Relaxed structures: amorphous Ag19Ge13Se44S24

A learned potential made each cell by melting and quenching, and DFT then relaxed it at 0 K.

A cell of the glass, with its volume free (Ag18Ge13S23Se43), relaxed in r2SCAN+rVV10:
97
Lattice="13.3916 0 0 0 13.3916 0 0 0 13.3916" pbc="T T T"
Ag 4.278 1.107 0.037
Se 9.258 3.14 0.234
Se 5.338 3.49 0.248
Se 8.173 6.524 0.205
Ge 10.816 1.326 0.339
Se 13.316 1.046 0.514
Ge 3.243 4.359 0.685
Se 0.552 10.896 0.848
S 9.956 11.015 1.105
S 5.401 9.095 1.161
Ag 3.079 10.206 1.247
Se 6.916 12.68 1.445
S 3.367 6.336 1.661
Se 3.252 12.875 1.706
S 2.17 2.874 1.955
Se 0.07 3.781 2.027
S 12.078 8.434 2.039
S 8.942 9.564 2.215
Ge 6.853 10.428 2.215
S 11.116 12.046 2.367
Se 7.619 6.525 2.533
Se 10.167 0.698 2.648
S 11.028 5.033 2.57
Ag 0.792 13.214 2.701
Ag 1.367 6.116 3.184
Ag 5.136 6.013 3.352
Se 6.983 2.884 3.549
Se 12.134 6.683 3.47
Se 2.258 8.885 3.467
S 3.974 0.405 3.597
Ge 6.065 13.02 3.649
Ag 12.21 1.645 3.93
Ag 9.086 4.859 4.152
Ag 9.219 7.865 4.226
Se 4.853 3.6 4.365
Se 5.94 10.732 4.404
S 0.026 12.021 4.674
Se 7.422 1.048 4.981
Ge 1.31 10.28 5.083
S 0.926 1.808 5.231
Ag 3.899 7.929 5.18
Se 6.425 7.262 5.346
Se 2.476 5.058 5.436
Se 9.83 11.455 5.717
S 13.173 8.779 5.861
Se 10.827 2.95 6.142
Se 0.591 3.808 6.06
Ag 7.655 9.674 6.31
Se 8.507 4.339 6.624
Se 2.921 11.263 6.581
Ge 11.286 9.702 6.693
Se 9.775 7.921 6.758
Ag 0.667 13.15 6.798
Ag 4.723 4.09 6.887
Se 4.18 1.313 7.27
Se 6.611 5.907 7.274
Ag 0.953 7.128 7.501
Se 9.58 12.982 7.51
Se 11.328 1.138 7.559
S 3.344 7.555 7.646
Ag 10.545 5.375 7.732
Se 6.17 0.088 7.774
Ge 3.762 9.628 8.161
S 5.967 9.877 8.349
S 12.671 5.894 8.742
Ag 1.161 4.308 8.787
Se 11.927 10.52 8.831
Se 1.186 13.115 9.247
Se 3.837 4.528 9.283
Ag 6.759 7.69 9.427
Ge 3.802 2.182 9.512
S 9.845 10.625 9.594
Se 5.472 12.291 9.668
Ag 12.578 8.041 9.922
Se 1.484 1.898 9.985
S 7.436 3.917 10.053
Se 2.45 10.239 10.135
S 10.866 3.63 10.379
Se 9.066 6.785 10.37
Se 1.829 7.966 10.63
Se 8.507 0.545 11.037
Se 5.266 0.996 10.981
Ge 9.665 8.902 11.064
Ge 8.899 2.903 11.253
S 5.137 7.426 11.448
Ag 5.79 5.017 11.54
S 12.232 2.72 11.581
S 11.726 9.347 12.038
Se 10.49 13.091 11.99
Se 7.847 10.107 12.077
S 1.933 4.451 12.2
S 11.832 5.95 12.621
Se 0.309 12.47 12.574
Ge 6.631 8.196 12.824
Ge 13.243 4.274 12.984
Se 1.808 7.886 12.968
Ge 12.756 7.827 13.363

A cell of the glass, with its volume free (Ag20Ge13S25Se45), relaxed in r2SCAN+rVV10:
103
Lattice="13.6904 0 0 0 13.6904 0 0 0 13.6904" pbc="T T T"
Se 4.439 6.397 0.03
Ag 12.166 9.801 0.204
S 10.289 11.407 0.202
Se 6.107 10.193 0.489
S 2.668 10.38 0.535
Ag 2.603 7.963 1.092
Se 3.997 0.341 1.314
Ge 5.439 2.184 1.316
Se 6.042 5.501 1.598
Se 0.867 11.023 1.557
Se 11.989 0.675 1.69
Se 7.784 2.18 1.8
Se 0.809 6.12 1.751
Se 11.355 2.909 2.059
Se 7.63 12.658 2.24
Ag 10.79 8.42 2.428
Ag 0.07 8.583 2.431
Se 9.89 5.722 2.595
Ag 10.188 12.4 2.573
Se 4.591 4.003 2.657
S 0.935 2.827 3.218
S 8.301 8.751 3.214
S 11.805 10.621 3.283
Ag 6.286 7.228 3.48
Ge 7.329 10.671 3.566
Ag 12.162 6.162 3.732
Se 3.824 8.608 3.665
Ag 4.052 12.769 3.675
S 12.77 3.458 3.77
Se 1.694 11.499 3.881
S 8.747 4.573 4.151
Se 5.129 10.45 4.529
S 0.394 13.17 4.474
Ge 7.29 13.649 4.468
S 5.42 0.976 4.601
Se 1.528 1.342 4.783
Se 10.841 13.537 4.97
Se 9.101 1.418 5.11
Se 13.48 7.924 5.052
Ge 12.151 9.81 5.328
S 2.427 5.949 5.628
S 7.579 11.713 5.569
Ag 8.175 8.017 5.748
Ge 3.893 7.589 5.877
S 9.095 5.316 6.016
Se 6.006 6.592 6.194
Se 9.956 9.802 6.383
Se 11.287 5.105 6.651
Se 5.047 3.018 6.892
Se 11.841 2.812 7.049
Ag 12.445 13.371 7.099
Se 13.134 10.82 7.25
Se 2.881 13.196 7.215
S 3.282 9.096 7.478
Ag 8.139 1.409 7.555
Ag 7.236 4.355 7.745
Se 1.411 3.308 7.811
Ge 1.686 5.659 7.755
S 5.152 9.889 7.943
S 6.458 13.304 8.02
Ge 4.698 0.872 8.071
Se 13.599 6.963 8.366
Se 11.093 9.262 8.369
Se 1.018 0.113 8.525
Se 9.452 7.38 8.542
Ag 6.842 7.914 8.568
Ge 3.601 3.632 8.689
S 12.318 2.821 9.196
S 3.448 5.796 9.181
Se 10.762 13.383 9.33
S 8.792 2.942 9.391
Ag 8.241 12.802 9.79
Ag 12.409 5.346 10.007
Se 6.574 5.559 10.045
Se 4.071 1.844 10.175
Se 7.631 10.278 10.248
Ge 5.282 10.363 10.201
Se 10.452 1.913 10.279
Se 0.099 9.15 10.639
Se 10.301 6.863 10.692
S 4.178 12.188 10.812
Ag 1.531 12.915 10.89
S 4.494 8.488 11.131
Ge 8.283 5.803 11.574
Ag 10.792 12.14 11.637
Ag 6.132 13.505 11.59
Se 1.211 3.715 11.703
Se 13.35 11.09 11.912
Se 1.237 7.625 12.031
S 8.359 0.504 12.256
S 12.896 4.44 12.386
S 9.263 4.128 12.73
Ag 8.26 10.855 12.72
S 5.643 2.958 12.88
Ge 5.771 8.248 12.947
Se 12.655 0.669 13.1
Ge 7.803 2.464 13.112
S 7.857 7.441 13.079
Se 1.288 0.307 13.301
Ge 13.354 6.437 13.412
Ag 4.408 12.06 13.35
Se 2.131 2.574 13.477
Se 11.235 7.351 13.677

A cell of the glass, with its volume free (Ag18Ge13S23Se43), relaxed in r2SCAN+rVV10:
97
Lattice="13.4276 0 0 0 13.4276 0 0 0 13.4276" pbc="T T T"
Se 3.107 9.123 0.001
Se 3.919 11.298 0.377
Ag 8.262 13.25 0.385
Se 10.399 5.757 0.529
S 12.35 2.344 0.638
Ge 11.086 8.028 0.781
S 2.445 4.354 0.939
Se 5.212 7.219 0.949
Se 0.468 11.685 1.04
Ag 6.268 2.608 1.088
Ge 0.992 9.348 1.12
S 7.056 6.034 1.431
Se 10.411 12.293 1.369
S 4.737 0.493 1.64
S 6.38 12.798 2.253
Ag 12.485 0.487 2.37
Se 6.391 8.916 2.424
Ge 5.139 10.908 2.386
S 8.266 2.864 2.609
Ag 10.866 3.327 2.581
Ag 9.539 0.758 2.924
S 11.285 8.8 2.854
Ge 10.214 10.78 3.196
Ag 4.347 2.169 3.383
Se 0.811 8.516 3.385
Se 0.697 2.717 3.485
S 1.161 4.858 3.849
Se 2.989 7.777 3.849
Se 11.328 5.555 4.015
Se 4.457 4.679 4.095
Se 8.119 10.366 4.221
S 3.976 11.447 4.245
Se 0.257 12.956 4.496
Ge 7.465 2.965 4.71
Se 2.154 1.3 4.767
S 6.47 5.027 4.785
Ag 7.609 12.828 4.817
Ag 12.087 1.872 4.997
Se 11.574 11.431 5.074
Se 9.499 6.631 5.195
Ge 3.669 9.511 5.291
Se 5.922 1.294 5.417
Se 9.881 0.641 5.57
Ge 13.146 5.278 5.581
Ag 12.77 9.32 5.874
Ag 9.9 9.178 5.991
Se 9.213 2.841 6.294
Se 3.199 4.726 6.347
S 5.542 8.746 6.326
S 12.943 3.535 6.922
Se 0.265 7.151 6.855
Se 2.031 10.047 7.01
Ag 1.844 2.456 7.165
Se 2.555 12.369 7.151
Se 10.08 6.611 7.518
Se 9.051 11.049 7.725
S 4.679 12.408 7.694
Ag 6.23 2.074 7.764
Se 4.865 5.404 7.752
Se 4.599 7.746 8.062
Se 12.466 13.357 8.073
S 8.437 5.172 8.269
Ag 12.765 5.355 8.73
Ge 11.093 11.631 9.046
Se 8.166 9.307 9.094
S 2.979 1.713 9.248
S 12.067 9.676 9.212
Se 8.678 0.556 9.311
S 6.448 3.368 9.74
Se 12.74 1.518 9.802
Ag 0.925 8.945 9.913
Se 4.729 12.455 9.894
S 1.686 5.089 10.159
S 5.074 10.304 10.333
Ge 9.161 5.205 10.382
Se 11.103 6.475 10.373
Ge 1.508 0.786 10.58
Ag 4.103 3.347 10.77
Ag 10.272 8.971 10.845
S 7.034 10.172 10.807
Se 1.491 11.782 10.792
Ge 7.741 2.021 10.93
Se 2.424 7.062 10.893
Se 9.82 12.601 10.935
S 7.455 6.475 11.262
Se 0.049 4.239 11.466
Se 9.544 3.323 11.784
Ag 4.848 6.189 11.763
Ag 11.603 0.793 12.181
Se 13.071 11.668 12.27
S 6.629 0.993 12.475
S 2.058 1.123 12.741
Se 13.133 8.016 13.052
Se 4.346 4.023 13.231
Se 9.172 9.109 13.231
Ge 0.991 2.991 13.282
Ge 8.373 6.797 13.278

A cell of the glass, with its volume free (Ag20Ge13S25Se45), relaxed in r2SCAN+rVV10:
103
Lattice="13.7365 0 0 0 13.7365 0 0 0 13.7365" pbc="T T T"
Ag 2.09 11.548 0.144
S 12.321 8.047 0.227
S 1.538 6.052 0.753
Ag 10.047 6.946 0.765
Se 2.415 2.566 0.995
Se 7.886 2.377 1.075
Se 7.697 8.099 1.115
Ge 2.213 8.17 1.25
Se 9.147 12.295 1.255
S 9.7 3.52 1.563
S 0.99 12.956 1.825
Se 6.163 3.847 1.898
Ag 12.677 10.94 1.86
Se 4.748 13.33 1.885
Ag 9.749 9.959 2.131
Ge 2.65 0.581 2.305
S 4.262 8.032 2.299
Ag 7.217 0.115 2.406
Ag 7.64 5.953 2.579
Se 13.132 3.543 2.792
Se 0.776 9.234 2.818
Ge 1.727 3.295 3.129
Se 10.929 7.833 3.134
Se 4.396 11.17 3.32
S 3.058 5.044 3.498
Ag 1.626 11.559 3.833
Se 13.63 6.9 4.032
Se 11.342 11.202 4.173
Se 10.689 13.437 4.249
Se 3.991 8.796 4.358
Se 2.259 1.444 4.519
Se 7.743 9.549 4.484
Se 12.442 4.732 4.693
Se 8.296 13.211 4.712
Se 6.002 2.514 4.88
S 9.788 2.829 4.881
Ge 9.392 7.925 4.874
Se 1.969 6.173 5.037
S 8.076 6.111 5.081
Se 4.968 12.569 5.211
Ag 6.109 7.632 5.258
Ge 7.985 1.715 5.669
Ag 13.41 8.35 6.304
Se 0.961 12.1 6.28
Ag 0.264 3.875 6.58
S 10.866 8.036 6.603
Ag 8.025 11.246 6.599
Ag 12.137 12.38 6.624
S 1.591 9.978 6.692
Ge 10.645 2.468 6.935
Se 5.297 10.906 6.862
Se 4.603 6.395 7.008
Se 12.69 1.403 7.053
Ag 4.954 3.51 7.115
Ag 8.304 5.005 7.287
S 10.789 4.627 7.641
Se 2.331 2.847 7.676
S 4.882 0.874 7.765
S 0.36 6.336 7.806
Se 8.779 1.394 7.922
S 10.138 11.542 7.927
Ge 10.121 9.341 8.244
Ag 2.634 0.188 8.517
S 7.924 9.013 8.572
S 2.222 9.776 8.673
Ge 3.725 11.582 8.672
Ag 2.577 7.048 8.784
S 6.71 4.078 8.946
Ge 5.865 6.101 9.013
S 7.969 7.03 9.215
Ag 12.202 1.559 9.619
Ge 12.81 6.51 9.579
Se 5.843 0.696 9.689
Se 1.986 3.857 9.749
Se 11.447 4.494 9.818
Se 13.259 11.913 9.822
S 0.575 0.074 9.89
Se 11.686 8.663 9.924
S 5.167 10.87 10.273
Ag 10.325 12.475 10.398
S 4.377 6.78 10.516
S 5.002 2.356 10.978
Se 2.856 2.074 11.139
S 0.668 6.787 11.121
Se 8.87 10.478 11.46
Se 10.627 1.081 11.568
Se 13.686 10.993 11.988
Ag 5.07 8.604 12.065
Ge 5.04 12.264 12.077
S 3.133 13.196 12.218
Se 7.124 5.237 12.387
S 6.884 13.549 12.394
Se 7.502 7.582 12.515
Ag 10.7 9.094 12.523
Se 12.455 4.256 12.786
Se 2.57 9.207 12.939
Se 12.265 0.544 13.227
Ge 13.525 6.434 13.155
Ge 7.859 11.672 13.173
Se 10.179 4.595 13.329
Se 11.902 11.928 13.289
Se 5.214 4.714 13.581
Se 5.736 10.602 13.702

A cell of the glass, with its volume free (Ag18Ge13S23Se43), relaxed in r2SCAN+rVV10:
97
Lattice="13.4161 0 0 0 13.4161 0 0 0 13.4161" pbc="T T T"
Se 0.192 4.431 0.141
S 2.312 7.698 0.195
S 4.391 11.057 0.165
Se 0.052 8.222 0.277
Ag 2.297 12.34 0.309
Ag 12.898 12.446 0.292
S 10.464 11.679 0.385
Se 3.601 4.34 0.55
S 10.677 8.105 0.462
Se 7.639 5.532 1.116
Ge 13.204 6.317 1.649
Ge 10.129 9.9 1.603
Se 7.285 1.572 1.929
Ag 0.124 2.206 1.854
Se 10.844 2.669 1.88
S 7.863 9.653 1.92
S 7.185 11.547 2.274
Se 10.983 6.389 2.443
Ge 2.736 7.84 2.389
Se 9.488 0.846 2.528
Ge 6.886 3.898 2.535
Se 4.459 3.557 2.6
Se 5.055 7.379 2.594
Se 3.408 13.082 2.693
Se 12.085 12.566 3.062
Ag 8.239 6.858 3.194
Se 1.333 6.149 3.426
S 2.234 9.719 3.445
Se 11.332 10.354 3.68
Ag 5.551 0.806 3.772
S 1.564 2.429 3.88
Se 1.856 0.253 4.256
Se 6.665 11.757 4.409
Se 11.495 5.098 4.515
Ag 0.185 8.815 4.525
Se 7.582 4.372 4.766
S 4.895 7.274 4.785
S 9.33 8.306 4.861
Se 8.753 12.61 5.315
Se 11.558 2.109 5.352
Ag 5.099 4.738 5.447
Se 12.057 13.275 5.431
Ag 3.617 9.504 5.499
Ag 7.073 8.213 5.771
Se 4.695 2.068 5.873
Ag 0.561 3.353 5.861
Ge 10.664 6.855 5.856
Ag 9.027 2.816 6.402
Se 1.827 11.18 6.63
Se 12.38 8.283 6.744
Se 2.913 4.576 6.826
Se 2.265 6.814 6.837
Se 2.941 13.207 6.838
Se 9.23 11.011 6.913
S 5.446 9.986 7.122
Se 6.472 1.313 7.204
S 9.77 5.571 7.461
S 12.913 4.485 7.701
Ge 0.175 6.567 8.027
Se 6.493 6.698 7.971
Ag 5.596 12.288 8.089
S 12.383 0.382 8.544
Se 12.416 11.564 8.81
Se 8.437 12.214 8.846
Ge 8.682 6.854 8.905
Ge 5.298 8.591 8.857
Se 9.688 2.461 8.974
S 9.841 8.798 9.023
Ag 2.84 0.865 9.369
Se 5.784 1.662 9.475
Se 1.172 11.145 9.504
Ag 11.971 3.652 9.831
Se 3.292 7.855 9.825
S 6.159 3.799 9.851
Ag 3.84 5.318 10.077
Se 13.354 7.175 10.234
S 4.12 12.201 10.164
Se 13.154 1.178 10.449
Ge 8.344 3.671 10.415
S 2.658 3.104 10.615
Ge 7.879 10.759 10.625
Ag 1.08 4.983 10.811
S 6.284 9.211 10.775
S 9.686 9.388 10.977
Se 8.773 5.941 11.071
Ag 11.69 10.541 11.847
Se 11.359 0.641 11.917
Ag 3.521 9.357 11.949
Se 0.83 10.78 11.897
Ge 5.112 12.515 12.102
Se 11.573 4.726 12.239
Se 7.539 12.464 12.182
S 8.321 2.703 12.449
S 5.106 1.293 12.721
Ge 3.128 2.33 12.701
Ge 10.492 2.682 12.909
S 1.316 1.153 13.251

A cell of the glass, with its volume free (Ag20Ge13S25Se45), relaxed in r2SCAN+rVV10:
103
Lattice="13.7177 0 0 0 13.7177 0 0 0 13.7177" pbc="T T T"
Se 10.11 8.037 0.025
S 1.948 9.663 0.109
Se 12.138 10.836 0.187
Se 13.686 6.321 0.439
Se 13.294 12.93 0.553
Ge 11.588 3.02 1.095
Ge 5.214 12.042 1.196
Ge 10.229 11.743 1.375
Se 3.493 5.986 1.512
Se 8.327 10.438 1.464
Se 3.129 13.034 1.52
Ag 3.099 2.038 1.777
Se 13.68 2.211 1.806
Se 9.432 2.201 1.982
S 11.364 5.092 1.982
Se 5.065 9.755 2.137
Se 7.73 5.928 2.176
Ge 2.701 9.353 2.213
Ag 13.004 10.059 2.603
Se 6.948 13.038 2.63
S 2.325 7.272 2.939
S 5.996 1.306 3.031
Ge 9.431 4.446 2.98
Se 4.445 4.474 3.009
Se 11.394 8.124 3.182
Ag 8.832 8.633 3.388
Se 11.188 12.325 3.51
S 1.459 10.476 3.634
Se 6.27 5.633 4
Se 13.128 2.036 4.14
Ag 2.269 12.836 4.07
Ag 10.647 1.379 4.321
Se 2.591 1.826 4.303
Ag 5.531 11.17 4.277
Ag 12.436 4.499 4.558
Se 9.43 11.261 4.911
Ge 4.735 1.093 4.953
Se 6.898 8.45 5.191
Se 9.717 4.595 5.309
Se 8.359 0.876 5.381
Se 11.676 8.257 5.517
Se 13.439 6.606 5.751
Ag 8.997 7.02 5.807
Se 4.518 12.724 5.963
S 2.657 4.923 6.354
S 7.277 10.275 6.416
S 9.302 12.875 6.405
S 5.475 2.583 6.537
Se 0.829 10.251 6.637
Se 1.013 12.605 6.59
Se 11.746 1.465 6.856
Se 12.343 12.958 6.921
Ag 0.075 3.098 6.998
Ag 8.764 2.769 7.113
Ge 3.478 3.084 7.416
S 1.92 1.562 7.663
Se 12.88 5.429 7.766
S 6 6.832 8.163
Se 9.453 7.622 8.342
Se 4.046 7.864 8.348
Se 6.91 13.22 8.333
Ge 2.773 5.856 8.385
Ge 8.238 9.623 8.374
Ag 11.685 8.808 8.473
S 0.169 9.719 8.671
Se 9.982 11.098 9.063
Se 3.481 12.161 9.143
S 3.706 4.08 9.443
S 9.288 2.912 9.459
Se 0.686 6.245 9.452
Se 5.059 0.14 9.633
Ag 0.981 1.126 9.937
S 6.559 9.841 9.873
Se 8.749 13.023 9.863
S 6.555 6.274 10.037
Se 12.421 13.557 10.337
Ag 0.41 11.672 10.401
S 7.769 2.199 10.562
Ag 5.845 3.743 10.659
S 9.385 5.489 11.125
S 11.444 5.546 11.126
Se 2.866 11.059 11.131
Ge 7.29 8.19 11.19
S 2.776 6.794 11.598
S 13.232 8.639 11.596
Se 9.579 9.064 11.655
S 2.641 1.328 11.832
Ag 4.192 8.942 11.927
Ag 8.197 11.262 12.346
Se 11.855 2.681 12.484
Ge 11.941 0.298 12.586
Ge 12.02 7.104 12.69
Se 5.816 12.286 12.666
Ge 1.262 7.768 12.774
Ag 1.942 12.837 12.835
Ag 8.654 2.294 12.904
S 8.676 4.798 12.862
Ag 5.851 1.044 13.027
Se 2.902 3.074 13.138
S 5.191 3.367 13.123
S 6.251 8.116 13.107
Ag 6.054 5.67 13.194
Se 9.696 13.432 13.349
